Relaxed structures: Pm-3m NiAl(110) on Fm-3m PaN(110)

3 cells of NiAl(110) on 2 of PaN(110), with [1-11] along [001]; the film is strained by −0.3% and −0.3% in the plane and +0.3% along its normal. The learned potential PET-MAD placed the film on the substrate, for up to three pairs of terminations. DFT then relaxed up to 6 Å on each side of the interface, with the rest of the substrate held and the rest of the film rigid, and the same atoms of each slab alone.

The interface (18 Al, 14 N, 18 Ni and 14 Pa atoms), relaxed in r2SCAN+rVV10:
64
Lattice="0 4.9353 0 -6.9796 0 0 0 0 38.4" pbc="T T F"
Pa -6.973 4.901 7.662
Pa -3.483 4.901 7.662
N -6.975 2.543 7.788
N -3.485 2.543 7.788
Pa -5.227 2.454 9.226
Pa -1.737 2.454 9.226
N -5.236 4.929 9.198
N -1.747 4.929 9.198
Pa -6.971 0.001 11.026
Pa -3.481 0.001 11.026
N -6.979 2.484 11.107
N -3.489 2.484 11.107
N -5.235 0 12.781
N -1.745 0 12.781
Pa -5.235 2.468 12.781
Pa -1.745 2.468 12.781
N -6.973 2.439 14.535
N -3.506 2.445 14.503
Pa -0.008 4.92 14.533
Pa -3.504 4.92 14.554
Pa -5.237 2.445 16.319
Pa -1.778 2.434 16.28
N -1.738 4.884 16.317
N -5.291 4.892 16.378
N -0.029 2.57 17.615
N -3.437 2.567 17.993
Pa -0.07 4.839 18.043
Pa -3.521 0.024 18.061
Al -3.128 2.579 20.059
Ni -3.037 0.128 20.601
Ni -5.46 1.791 20.588
Ni -0.862 3.584 20.632
Al -5.427 4.28 20.562
Al -0.832 1.127 20.7
Al -4.288 1.004 22.539
Ni -4.24 3.446 22.528
Ni -6.61 0.185 22.626
Ni -1.998 1.862 22.647
Al -6.599 2.669 22.569
Al -1.951 4.303 22.639
Ni -3.136 0.205 24.612
Al -0.803 1.012 24.625
Ni -5.456 1.805 24.591
Al -3.141 2.666 24.627
Ni -0.788 3.477 24.622
Al -5.436 4.279 24.601
Al -4.289 1.01 26.645
Al -6.615 2.655 26.645
Al -1.962 4.3 26.645
Ni -6.615 0.186 26.654
Ni -1.961 1.832 26.654
Ni -4.288 3.477 26.654
Ni -3.125 0.188 28.625
Ni -5.452 1.833 28.625
Ni -0.799 3.478 28.625
Al -0.799 1.011 28.679
Al -3.125 2.656 28.679
Al -5.452 4.301 28.679
Ni -6.612 0.192 30.604
Ni -1.958 1.837 30.604
Ni -4.285 3.482 30.604
Al -4.286 1.015 30.746
Al -6.613 2.66 30.746
Al -1.96 4.305 30.746

The slab of Fm-3m PaN(110) alone (14 N and 14 Pa atoms), relaxed in r2SCAN+rVV10:
28
Lattice="0 4.9353 0 -6.9796 0 0 0 0 24" pbc="T T F"
Pa -6.973 4.901 6.877
Pa -3.483 4.901 6.877
N -6.975 2.543 7.003
N -3.485 2.543 7.003
Pa -5.227 2.454 8.442
Pa -1.737 2.454 8.442
N -5.236 4.929 8.414
N -1.747 4.929 8.414
Pa -6.971 0.001 10.241
Pa -3.481 0.001 10.241
N -6.979 2.484 10.322
N -3.489 2.484 10.322
N -5.235 0 11.996
N -1.745 0 11.996
Pa -5.235 2.468 11.996
Pa -1.745 2.468 11.996
Pa -3.49 0.005 13.745
Pa 0 0.005 13.745
N -3.49 2.486 13.723
N 0 2.486 13.723
Pa -5.235 2.476 15.505
Pa -1.745 2.476 15.505
N -5.235 0.04 15.58
N -1.745 0.04 15.58
N -3.49 2.265 16.994
N 0 2.265 16.994
Pa -3.49 0.005 17.195
Pa 0 0.005 17.195

The strained slab of Pm-3m NiAl(110) alone (18 Al and 18 Ni atoms), relaxed in r2SCAN+rVV10:
36
Lattice="0 4.9353 0 -6.9796 0 0 0 0 24" pbc="T T F"
Al -0.879 0.929 6.854
Al -3.205 2.574 6.854
Al -5.532 4.219 6.854
Ni -3.205 0.107 7.032
Ni -5.532 1.752 7.032
Ni -0.879 3.397 7.032
Al -4.369 0.928 8.944
Al -6.696 2.573 8.944
Al -2.042 4.218 8.944
Ni -6.696 0.105 8.976
Ni -2.042 1.751 8.976
Ni -4.369 3.396 8.976
Ni -3.206 0.105 10.966
Al -0.879 0.927 10.981
Ni -5.532 1.75 10.966
Al -3.206 2.573 10.981
Ni -0.879 3.395 10.966
Al -5.532 4.218 10.981
Ni -6.695 0.104 13.013
Al -4.369 0.927 13.004
Ni -2.042 1.749 13.013
Al -6.696 2.572 13.004
Ni -4.369 3.394 13.013
Al -2.043 4.217 13.004
Ni -3.206 0.105 14.984
Al -0.879 0.928 15.038
Ni -5.533 1.751 14.984
Al -3.206 2.573 15.038
Ni -0.879 3.396 14.984
Al -5.532 4.218 15.038
Ni -6.692 0.109 16.963
Ni -2.039 1.754 16.963
Ni -4.366 3.399 16.963
Al -4.367 0.932 17.105
Al -6.694 2.578 17.105
Al -2.041 4.223 17.105
